Relaxed point defects in CdMgS2 (Pna21)

Each is one defect in a periodic cell, named by the atoms that it adds and removes. Nearby atoms may have rearranged, and its site needn't be the most stable one. Unless it was free, the lattice is the bulk crystal's, which may come from another functional.

P in place of one S atom (Cd12Mg12PS23, charge +1), relaxed in r2SCAN+rVV10:
48
Lattice="-7.056 0 6.604 0 -8.1444 6.604 7.056 8.1444 6.604" pbc="T T T"
S 0.561 1.339 2.652
Cd -0.637 -0.77 3.306
Mg 0.595 -3.064 5.418
S -0.54 -5.139 5.654
S 3.174 0.851 5.711
S -4.127 1.056 5.67
S -0.624 -1.052 5.973
S -0.583 2.978 6.008
S 3.04 5.075 6.091
Mg -3.082 -0.984 6.396
Cd 0.85 1.027 6.605
Cd 4.253 2.952 6.653
S -3.269 -0.78 8.822
Cd -0.761 -0.817 8.795
S 4.117 -1.014 8.935
S -2.899 -5.162 9.078
S 0.637 1.242 9.149
S 4.126 2.954 9.184
S 0.503 5.096 9.165
S 4.036 7.196 9.189
S -6.546 -3.043 9.319
S -3.045 3.225 9.294
Mg -4.21 -7.071 9.843
Cd -3.942 -3.001 9.773
Mg 2.958 0.928 9.841
Mg 6.441 2.91 9.812
Mg -4.16 1.183 9.928
Cd 2.896 5.026 9.941
Mg -0.677 3.139 9.958
Mg -0.75 -4.939 10.213
Cd 2.733 -2.813 10.152
P 0.173 -2.546 10.258
S -0.396 -1.471 12.121
S -4.093 -3.048 12.343
S 3.113 0.829 12.281
S -0.433 3.022 12.407
S 2.871 5.081 12.496
S -0.557 7.043 12.597
Cd 0.704 0.814 12.966
Mg -2.79 -1.182 13.089
Cd 4.145 2.995 13.13
Cd -6.423 -7.12 13.327
Cd -2.999 -5.112 13.385
Mg 0.72 -3.262 13.384
Mg 4.189 -1.063 13.364
Mg 0.597 5.033 13.36
S 0.583 0.986 15.554
Cd -0.643 -0.972 16.649

P in place of one S atom (Cd12Mg12PS23, charge +3), loosely relaxed in r2SCAN+rVV10:
48
Lattice="-7.056 0 6.604 0 -8.1444 6.604 7.056 8.1444 6.604" pbc="T T T"
S 0.788 1.061 2.441
Cd -0.721 -0.879 3.18
Mg 0.544 -2.991 5.456
S -0.385 3.223 5.605
S -4.076 0.795 5.677
S 2.991 0.922 5.731
S -0.636 -5.041 5.766
S -0.637 -0.939 5.759
Cd 4.112 3.048 6.463
Cd 0.629 1.081 6.596
Mg -2.884 -1.09 6.68
Cd 2.638 -3.896 8.663
S -2.707 2.556 8.94
S 4.088 3.157 9.012
S 0.496 5.086 9.044
S 3.976 7.134 8.973
S -2.687 -1.17 9.138
S 0.659 1.245 9.103
S -2.956 -5.297 9.174
S 3.796 -0.973 9.328
S -6.442 -3.083 9.38
Mg -4.264 -7.246 9.867
Mg -3.996 0.749 9.909
Mg 6.333 3.02 9.915
Mg -0.74 -5.542 9.961
Cd -3.927 -3.149 9.973
Mg 2.899 1.281 9.951
Mg -0.576 3.141 9.962
Cd 2.839 5.133 10.042
P 2.13 -2.059 10.232
Cd -0.409 -0.71 10.199
S 2.806 -2.817 12.131
S 2.863 1.041 12.356
S -0.55 3.223 12.394
S 2.83 5.172 12.571
S -0.674 7.061 12.59
S -4.161 -3.157 12.71
S -0.76 -0.999 12.662
Cd -2.71 -5.406 12.967
Cd -6.442 -7.107 13.091
Mg 0.546 -2.924 13.248
Mg 4.047 -0.888 13.168
Cd 4.047 3.082 13.233
Mg -3.082 -1.036 13.346
Cd 0.516 1.106 13.306
Mg 0.56 5.134 13.431
S 0.451 1.035 15.833
Cd -0.628 -1.088 16.685

P in place of one S atom (Cd12Mg12PS23, charge +2, atomic moments summing to 0.5 μB), relaxed in r2SCAN+rVV10:
48
Lattice="-7.056 0 6.604 0 -8.1444 6.604 7.056 8.1444 6.604" pbc="T T T"
S 0.582 1.285 2.619
Cd -0.652 -0.799 3.3
Mg 0.598 -3.052 5.415
S -0.524 -5.125 5.689
S 3.152 0.883 5.707
S -4.086 1.083 5.67
S -0.538 3.086 5.901
S -0.631 -1.044 5.989
S 3.07 5.084 6.121
Mg -3.099 -0.993 6.356
Cd 0.807 1.063 6.558
Cd 4.256 2.941 6.694
S -3.343 -0.81 8.788
Cd -0.881 -0.823 8.775
S 4.074 -1.028 8.958
S -2.904 -5.141 9.054
S 0.604 1.17 9.119
S 4.1 2.945 9.209
S 0.487 5.061 9.185
S 4.019 7.198 9.206
S -6.578 -3.063 9.324
S -3.013 3.181 9.254
Cd -3.997 -3.018 9.768
Mg -4.203 -7.061 9.859
Mg 2.929 0.927 9.853
Mg -4.152 1.163 9.921
Mg 6.41 2.907 9.856
Mg -0.665 3.09 9.976
Cd 2.885 5.029 9.96
Mg -0.757 -5.07 10.119
Cd 2.874 -2.899 10.212
P 0.238 -2.378 10.375
S -0.356 -1.4 12.169
S -4.085 -3.024 12.332
S 3.115 0.826 12.284
S -0.45 3.036 12.416
S 2.854 5.072 12.501
S -0.556 7.048 12.6
Mg -2.858 -1.137 13.114
Cd 0.777 0.954 13.098
Cd 4.153 3.001 13.097
Cd -6.395 -7.128 13.283
Cd -2.965 -5.072 13.338
Mg 0.769 -3.222 13.428
Mg 4.208 -1.04 13.388
Mg 0.586 5.045 13.371
S 0.566 0.974 15.628
Cd -0.666 -1.012 16.663

P in place of one S atom (Cd24Mg24PS47, charge -1), relaxed in r2SCAN+rVV10:
96
Lattice="-7.056 -8.1444 -6.604 -7.056 8.1444 -6.604 14.112 0 -6.604" pbc="T T T"
S 0.611 1.026 -17.244
Cd 2.912 -3.071 -16.5
Cd -0.622 -1.044 -16.502
Mg -4.142 0.993 -16.508
Mg 2.934 1.03 -16.517
S -4.086 0.943 -14.071
S 2.985 0.946 -14.074
S -4.172 -3.011 -13.973
S 2.9 -3.012 -13.952
S -7.709 -1.085 -13.971
S -0.639 -1.101 -13.951
S -0.563 3.068 -14.025
S 2.912 5.138 -13.935
Mg 0.573 5.09 -13.258
Cd 4.16 -5.098 -13.187
Mg 0.586 -3.066 -13.201
Mg -10.028 -1.02 -13.218
Mg -2.957 -1.035 -13.22
Mg 4.114 -1.031 -13.195
Cd -6.476 1.011 -13.213
Cd 0.606 0.989 -13.192
Cd -2.948 3.047 -13.197
Cd 4.126 3.049 -13.211
P 7.542 -3.17 -10.809
S -6.536 -3.116 -10.801
S 0.533 -3.126 -10.765
S -10.079 -0.972 -10.787
S -2.998 -0.967 -10.788
S 4.038 -0.947 -10.767
S 0.514 5.02 -10.796
S 7.58 5.014 -10.771
S 4.044 7.167 -10.766
S 0.603 -7.086 -10.653
S -2.903 -5.162 -10.675
S -6.423 1.069 -10.672
S 4.147 2.982 -10.653
S 4.111 -5.192 -10.647
S 0.61 1.062 -10.641
S 7.667 1.079 -10.639
S -9.936 2.987 -10.637
S -2.922 2.985 -10.646
Mg -7.652 -5.11 -9.948
Mg -0.593 -5.102 -9.907
Mg 6.449 -5.118 -9.878
Cd -4.143 -3.069 -9.931
Cd 2.947 -3.059 -9.92
Cd 9.824 -3.074 -9.93
Cd 6.501 -1.134 -9.937
Cd -7.688 -1.012 -9.935
Cd -0.616 -1.036 -9.902
Mg -4.12 1.002 -9.9
Mg 2.932 1.007 -9.908
Mg 9.984 0.994 -9.916
Mg -7.643 3.038 -9.903
Mg -0.599 3.045 -9.921
Mg 6.464 3.034 -9.906
Cd -4.157 5.076 -9.899
Cd 2.899 5.066 -9.926
Cd -0.627 7.108 -9.921
S -4.082 -7.177 -7.467
S -7.604 -5.053 -7.532
S -0.564 -5.041 -7.471
S -4.082 0.941 -7.466
S 2.974 0.95 -7.469
S 10.046 0.959 -7.469
S -7.588 3.09 -7.466
S -0.555 3.1 -7.481
S 6.518 3.108 -7.467
S -4.151 -3.003 -7.405
S 2.877 -3.008 -7.359
S -7.706 -1.069 -7.409
S -0.652 -1.088 -7.356
S -4.176 5.14 -7.354
S 6.399 -1.062 -7.332
S -7.685 7.071 -7.347
Cd -6.473 -7.107 -6.577
Cd -2.954 -5.076 -6.56
Mg -6.482 -3.055 -6.628
Mg 0.562 -3.064 -6.608
Mg -2.969 -1.04 -6.581
Mg 4.098 -1.033 -6.606
Mg 11.158 -1.031 -6.608
Cd -6.472 0.982 -6.565
Cd 0.589 0.999 -6.609
Cd 7.657 0.997 -6.607
Cd -2.947 3.041 -6.608
Cd 4.13 3.042 -6.615
Mg -6.496 5.083 -6.604
Mg 0.566 5.083 -6.626
S 0.523 -3.119 -4.17
S -2.985 -0.975 -4.154
S 4.034 -0.973 -4.163
S 0.633 1.061 -4.067
S -2.917 2.986 -4.067
Cd -0.624 -1.018 -3.292
Mg 2.937 1.018 -3.298

P in place of one S atom (Cd24Mg24PS47, atomic moments summing to 0.5 μB), relaxed in r2SCAN+rVV10:
96
Lattice="-7.056 -8.1444 -6.604 -7.056 8.1444 -6.604 14.112 0 -6.604" pbc="T T T"
S 0.675 0.973 -17.285
Cd 2.933 -3.069 -16.505
Cd -0.604 -1.06 -16.487
Mg -4.093 1.029 -16.503
Mg 2.978 1.001 -16.504
S -4.061 0.958 -14.066
S 2.991 0.957 -14.064
S -0.524 3.103 -14.083
S -4.156 -3.008 -13.963
S 2.904 -3.005 -13.955
S -7.682 -1.08 -13.955
S -0.631 -1.088 -13.943
S 2.924 5.13 -13.846
Cd 4.131 -5.098 -13.202
Mg 0.59 -3.058 -13.194
Mg -10.003 -1.028 -13.223
Mg -2.951 -1.031 -13.206
Mg 4.11 -1.023 -13.202
Cd -6.452 1.018 -13.213
Cd 0.609 1.002 -13.193
Cd 4.159 3.027 -13.172
Cd -2.917 3.053 -13.206
Mg 0.577 5.095 -13.199
S -6.516 -3.122 -10.77
S 0.56 -3.117 -10.755
P 7.61 -3.094 -10.808
S -10.043 -0.978 -10.789
S -2.987 -0.972 -10.768
S 4.108 -0.957 -10.764
S 0.521 5.023 -10.76
S 7.606 5.022 -10.773
S 0.646 -7.066 -10.654
S -2.893 -5.151 -10.652
S 4.206 -5.148 -10.651
S -6.412 1.085 -10.671
S 7.719 1.153 -10.674
S -2.888 2.988 -10.659
S 4.072 7.185 -10.745
S 0.647 1.057 -10.648
S -9.959 3.001 -10.638
S 4.163 2.992 -10.63
Mg -7.638 -5.123 -9.959
Cd -7.656 -1.007 -9.95
Mg 6.538 -5.232 -9.914
Mg -0.576 -5.096 -9.901
Cd -4.13 -3.065 -9.893
Cd 2.959 -3.05 -9.906
Cd -0.602 -1.027 -9.891
Cd 6.559 -0.979 -9.948
Mg -4.101 1.013 -9.906
Mg 2.967 1.005 -9.895
Mg 10.018 1.008 -9.903
Mg -7.639 3.049 -9.91
Mg -0.575 3.031 -9.898
Mg 6.475 3.069 -9.888
Cd -4.125 5.082 -9.913
Cd 2.915 5.082 -9.906
Cd -0.595 7.133 -9.899
Cd 9.923 -3.097 -9.761
S -4.052 -7.181 -7.474
S -7.622 -5.097 -7.534
S -0.551 -5.03 -7.462
S -4.053 0.95 -7.469
S 2.993 0.958 -7.458
S 10.048 0.952 -7.462
S -7.584 3.112 -7.475
S -0.526 3.102 -7.462
S 6.529 3.107 -7.453
S 2.9 -3.008 -7.358
S 6.425 -1.078 -7.369
S -7.711 -1.044 -7.416
S -4.155 5.139 -7.369
S -7.689 7.052 -7.36
S -4.21 -3.013 -7.341
S -0.655 -1.093 -7.342
Mg -6.583 -3.074 -6.726
Cd -6.441 -7.151 -6.623
Cd -2.939 -5.081 -6.578
Mg 0.584 -3.057 -6.604
Mg -2.975 -1.046 -6.582
Mg 4.114 -1.028 -6.614
Mg 11.178 -1.012 -6.574
Cd -6.443 1.015 -6.61
Cd 0.605 0.994 -6.608
Cd 7.659 0.999 -6.597
Cd -2.921 3.052 -6.612
Cd 4.137 3.053 -6.596
Mg -6.467 5.087 -6.606
Mg 0.587 5.088 -6.605
S 0.543 -3.12 -4.168
S 4.079 -0.968 -4.174
S -3.021 -1.016 -4.137
S 0.638 1.042 -4.065
S -2.9 2.985 -4.07
Cd -0.619 -1.036 -3.303
Mg 2.955 1.009 -3.308
